Relaxed surfaces of LiTl2InCl6 (Fm-3m)

Miller indices refer to the conventional cell with roughly a = 10.2 Å. A slab's termination, or an adsorbate's site, needn't be the most stable one. Unless it was free, the lattice is the bulk crystal's, which may come from another functional.

A (111) slab (36 Cl, 6 In, 6 Li and 12 Tl atoms), relaxed in r2SCAN+rVV10 with the first 38 atoms held:
60
Lattice="7.0607 0 0 0 12.2296 0 0 0 31.6952" pbc="T T F"
Tl 0 0 11.524
Cl 1.762 3.059 11.526
Cl 5.298 3.059 11.526
Cl 0 6.112 11.526
Tl 3.53 6.115 11.524
Cl 1.768 9.174 11.526
Cl 5.293 9.174 11.526
Cl 3.53 12.226 11.526
Li 0 4.077 12.965
Li 3.53 10.191 12.965
Cl 0 2.041 14.404
Tl 3.53 2.038 14.406
Cl 1.762 5.094 14.404
Cl 5.298 5.094 14.404
Tl 0 8.153 14.406
Cl 3.53 8.156 14.404
Cl 1.768 11.209 14.404
Cl 5.293 11.209 14.404
In 0 0 15.848
In 3.53 6.115 15.848
Cl 1.768 1.021 17.291
Cl 5.293 1.021 17.291
Tl 0 4.077 17.289
Cl 3.53 4.073 17.291
Cl 1.762 7.136 17.291
Cl 5.298 7.136 17.291
Cl 0 10.188 17.291
Tl 3.53 10.191 17.289
Li 3.53 2.038 18.73
Li 0 8.153 18.73
Tl 0 0 20.171
Cl 3.53 0.003 20.169
Cl 1.768 3.056 20.169
Cl 5.293 3.056 20.169
Cl 0 6.118 20.169
Tl 3.53 6.115 20.171
Cl 1.762 9.171 20.169
Cl 5.298 9.171 20.169
Li 0 0.005 7.796
Cl 1.805 1.035 8.535
Cl 5.255 1.035 8.535
Cl 0 10.133 8.494
Cl 3.53 4.127 8.714
Cl 1.821 7.11 8.699
Cl 5.24 7.11 8.699
Tl 0 4.254 9.001
Tl 3.53 9.858 9.018
In 3.53 2.081 10.024
In 0 8.106 9.989
In 0 4.123 21.706
In 3.53 10.148 21.671
Tl 3.53 2.372 22.677
Tl 0 7.976 22.695
Cl 1.821 5.119 22.996
Cl 5.24 5.119 22.996
Cl 3.53 8.103 22.981
Cl 0 2.097 23.201
Cl 1.805 11.195 23.161
Cl 5.255 11.195 23.161
Li 0 12.225 23.899

A (110) slab (18 Cl, 3 In, 3 Li and 6 Tl atoms), relaxed in r2SCAN+rVV10 with the first 14 atoms held:
30
Lattice="7.0607 0 0 0 9.9854 0 0 0 24.9967" pbc="T T F"
Cl 1.762 0 10.736
Cl 5.298 0 10.736
Cl 1.768 4.993 10.73
Cl 5.293 4.993 10.73
Li 0 0 12.498
Cl 0 2.492 12.498
Tl 3.53 2.496 12.498
In 0 4.993 12.498
Cl 0 7.493 12.498
Tl 3.53 7.489 12.498
Cl 1.762 0 14.261
Cl 5.298 0 14.261
Cl 1.768 4.993 14.266
Cl 5.293 4.993 14.266
Cl 1.657 0 7.263
Cl 5.404 0 7.263
In 3.53 0 8.808
Cl 3.53 2.558 8.968
Cl 3.53 7.427 8.968
Tl 0 2.083 9.054
Tl 0 7.903 9.054
Li 3.53 4.993 9.231
Li 3.53 4.993 15.765
Tl 0 2.083 15.942
Tl 0 7.903 15.942
Cl 3.53 2.558 16.028
Cl 3.53 7.427 16.028
In 3.53 0 16.189
Cl 1.657 0 17.733
Cl 5.404 0 17.733

A (210) slab (30 Cl, 5 In, 5 Li and 10 Tl atoms), relaxed in r2SCAN+rVV10 with the first 14 atoms held:
50
Lattice="9.9854 0 0 -4.9927 11.164 0 0 0 25.5675" pbc="T T F"
Cl 0 2.229 11.666
Cl 4.993 2.236 11.669
Tl -2.496 7.815 11.667
Tl 2.496 7.815 11.667
In 0 4.466 12.784
Cl 2.5 4.466 12.784
Li 4.993 4.466 12.784
Cl 7.485 4.466 12.784
Cl 0 10.046 12.787
Cl 4.993 10.049 12.78
Tl 2.496 1.116 13.9
Tl 7.489 1.116 13.9
Cl 0 6.702 13.902
Cl 4.993 6.695 13.898
Cl 4.619 4.639 7.042
Tl 2.724 10.454 7.559
Cl -2.442 6.252 8.13
Cl -0.29 1.474 8.241
In 5.01 6.591 8.327
Cl 2.488 7.141 8.301
Cl 5.125 1.177 8.372
Li -0.069 6.82 8.546
Cl 5.388 8.976 8.622
Cl -0.276 8.929 9.439
Tl 2.541 3.086 9.482
Tl 7.509 3.245 9.54
Li 0.051 0.2 10.161
Cl 0.092 5.479 10.477
In -0.037 11.148 10.529
Cl 4.933 5.789 10.637
Cl 2.532 10.927 10.557
Cl 2.442 0.118 10.655
Cl 5.053 3.142 14.931
Cl -2.442 8.813 14.912
In 5.029 8.947 15.038
Cl 2.461 9.169 15.01
Cl -0.092 3.452 15.091
Li -0.051 8.731 15.407
Tl 2.477 5.686 16.028
Cl 0.276 0.003 16.129
Tl -2.541 5.846 16.086
Cl -0.395 11.119 16.945
Li 0.069 2.111 17.022
In 4.975 2.341 17.241
Cl 4.86 7.754 17.196
Cl 7.498 1.79 17.267
Cl 0.29 7.457 17.327
Cl 2.442 2.679 17.437
Tl 2.269 9.642 18.008
Cl 5.366 4.292 18.526

A (100) slab (18 Cl, 3 In, 3 Li and 6 Tl atoms), relaxed in r2SCAN+rVV10 with the first 14 atoms held:
30
Lattice="7.0607 0 0 0 7.0607 0 0 0 29.3859" pbc="T T F"
Cl 0 0 12.201
Tl 3.53 0 12.197
Tl 0 3.53 12.197
Cl 3.53 3.53 12.193
Li 0 0 14.693
Cl 1.762 1.762 14.693
Cl 5.298 1.762 14.693
In 3.53 3.53 14.693
Cl 1.762 5.298 14.693
Cl 5.298 5.298 14.693
Cl 0 0 17.185
Tl 3.53 0 17.189
Tl 0 3.53 17.189
Cl 3.53 3.53 17.193
Cl 0 0 7.204
Tl 3.53 0 7.783
In 0 0 9.629
Cl 1.817 1.764 9.733
Cl 5.244 1.764 9.733
Cl 1.817 5.297 9.733
Cl 5.244 5.297 9.733
Li 3.53 3.53 9.873
Li 3.53 3.53 19.513
Cl 1.817 1.764 19.653
Cl 5.244 1.764 19.653
Cl 1.817 5.297 19.653
Cl 5.244 5.297 19.653
In 0 0 19.757
Tl 3.53 0 21.603
Cl 0 0 22.182

A (211) slab (30 Cl, 5 In, 5 Li and 10 Tl atoms), relaxed in r2SCAN+rVV10 with the first 14 atoms held:
50
Lattice="7.0607 0 0 0 17.2952 0 0 0 24.5945" pbc="T T F"
Cl 1.762 1.439 11.277
Cl 5.298 1.439 11.277
Cl 1.768 10.091 11.28
Cl 5.293 10.091 11.28
In 3.53 2.883 12.297
Cl 0 7.204 12.3
Tl 3.53 7.206 12.297
Li 3.53 11.53 12.297
Cl 0 15.856 12.294
Tl 3.53 15.854 12.297
Cl 1.762 4.326 13.318
Cl 5.298 4.326 13.318
Cl 1.768 12.969 13.315
Cl 5.293 12.969 13.315
Cl 1.786 13.013 7.23
Cl 5.274 13.013 7.23
Cl 0 2.127 8.227
Cl 0 10.129 8.288
In 3.53 14.319 8.259
Tl 3.53 1.38 8.497
Tl 3.53 10.366 8.535
Li 3.53 5.988 8.732
Cl 1.846 16.056 8.919
Cl 5.215 16.056 8.919
Cl 1.717 7.168 9.113
Cl 5.344 7.168 9.113
Li 0 0.296 9.593
Tl 0 12.854 9.893
Cl 3.53 4.201 10.111
Tl 0 4.234 10.337
In 0 8.642 10.257
Cl 3.53 13.144 10.421
Cl 3.53 9.916 14.173
Tl 0 1.531 14.257
In 0 14.418 14.337
Cl 3.53 1.564 14.483
Tl 0 10.206 14.702
Li 0 5.469 15.002
Cl 1.717 15.892 15.481
Cl 5.344 15.892 15.481
Cl 1.846 7.004 15.676
Cl 5.215 7.004 15.676
Li 3.53 17.072 15.863
Tl 3.53 4.385 16.097
Tl 3.53 12.695 16.059
In 3.53 8.741 16.335
Cl 0 12.932 16.306
Cl 0 3.638 16.367
Cl 1.786 10.047 17.364
Cl 5.274 10.047 17.364

A (111) slab (48 Cl, 8 In, 8 Li and 16 Tl atoms), relaxed in r2SCAN+rVV10 with the first 22 atoms held:
80
Lattice="7.0607 0 0 0 12.2296 0 0 0 37.4603" pbc="T T F"
In 0 0 15.848
In 3.53 6.115 15.848
Cl 1.768 1.021 17.291
Cl 5.293 1.021 17.291
Tl 0 4.077 17.289
Cl 3.53 4.073 17.291
Cl 1.762 7.136 17.291
Cl 5.298 7.136 17.291
Cl 0 10.188 17.291
Tl 3.53 10.191 17.289
Li 3.53 2.038 18.73
Li 0 8.153 18.73
Tl 0 0 20.171
Cl 3.53 0.003 20.169
Cl 1.768 3.056 20.169
Cl 5.293 3.056 20.169
Cl 0 6.118 20.169
Tl 3.53 6.115 20.171
Cl 1.762 9.171 20.169
Cl 5.298 9.171 20.169
In 0 4.077 21.613
In 3.53 10.191 21.613
Cl 1.81 1.229 8.331
Cl 5.251 1.229 8.331
Cl 0 10.026 8.344
Li 0 12.217 8.263
Cl 1.816 7.064 8.707
Cl 5.244 7.064 8.707
Cl 3.53 4.206 8.803
Tl 3.53 9.811 8.91
Tl 0 4.152 9.003
In 3.53 2.063 9.952
In 0 8.096 9.975
Tl 3.53 6.069 11.301
Cl 3.53 12.172 11.275
Cl 1.719 9.223 11.473
Cl 5.342 9.223 11.473
Cl 1.749 2.927 11.565
Cl 5.312 2.927 11.565
Cl 0 6.126 11.605
Tl 0 0.037 11.834
Li 0 4.076 12.932
Li 3.53 10.161 12.905
Cl 0 2.059 14.434
Tl 3.53 2.141 14.401
Cl 1.755 5.071 14.433
Cl 5.305 5.071 14.433
Tl 0 8.045 14.376
Cl 3.53 8.175 14.416
Cl 1.77 11.257 14.356
Cl 5.291 11.257 14.356
Cl 0 2.017 23.044
Cl 1.775 5.12 23.028
Cl 5.286 5.12 23.028
Cl 3.53 8.132 23.026
Tl 3.53 2.147 23.085
Tl 0 8.051 23.059
Cl 1.76 11.164 23.105
Cl 5.3 11.164 23.105
Li 3.53 6.115 24.528
Li 0 0.03 24.556
Tl 3.53 10.154 25.626
Cl 3.53 4.066 25.855
Cl 1.781 7.265 25.895
Cl 5.279 7.265 25.895
Cl 1.811 0.968 25.988
Cl 5.249 0.968 25.988
Tl 0 4.123 26.16
Cl 0 10.249 26.185
In 3.53 2.096 27.486
In 0 8.128 27.508
Tl 0 0.381 28.55
Tl 3.53 6.039 28.457
Cl 0 5.986 28.657
Cl 1.714 3.128 28.754
Cl 5.347 3.128 28.754
Cl 3.53 0.165 29.116
Cl 1.721 8.962 29.129
Cl 5.34 8.962 29.129
Li 3.53 10.204 29.197

A (110) slab (30 Cl, 5 In, 5 Li and 10 Tl atoms), relaxed in r2SCAN+rVV10 with the first 14 atoms held:
50
Lattice="7.0607 0 0 0 9.9854 0 0 0 32.0574" pbc="T T F"
Cl 1.762 0 14.261
Cl 5.298 0 14.261
Cl 1.768 4.993 14.266
Cl 5.293 4.993 14.266
In 3.53 0 16.029
Tl 0 2.496 16.029
Cl 3.53 2.5 16.029
Li 3.53 4.993 16.029
Tl 0 7.489 16.029
Cl 3.53 7.485 16.029
Cl 1.762 0 17.797
Cl 5.298 0 17.797
Cl 1.768 4.993 17.791
Cl 5.293 4.993 17.791
Cl 1.648 0 7.258
Cl 5.413 0 7.258
In 3.53 0 8.776
Cl 3.53 2.569 8.957
Cl 3.53 7.417 8.957
Tl 0 2.093 9.091
Tl 0 7.893 9.091
Li 3.53 4.993 9.26
Cl 1.817 0 10.739
Cl 5.244 0 10.739
Cl 1.723 4.993 10.711
Cl 5.338 4.993 10.711
Li 0 0 12.506
Cl 0 2.484 12.512
Tl 3.53 2.461 12.458
In 0 4.993 12.514
Cl 0 7.501 12.512
Tl 3.53 7.524 12.458
Cl 0 2.484 19.545
In 0 4.993 19.543
Cl 0 7.501 19.545
Li 0 0 19.551
Tl 3.53 2.461 19.6
Tl 3.53 7.524 19.6
Cl 1.817 0 21.318
Cl 5.244 0 21.318
Cl 1.723 4.993 21.346
Cl 5.338 4.993 21.346
Li 3.53 4.993 22.798
Tl 0 2.093 22.967
Tl 0 7.893 22.967
Cl 3.53 2.569 23.101
Cl 3.53 7.417 23.101
In 3.53 0 23.281
Cl 1.648 0 24.799
Cl 5.413 0 24.799
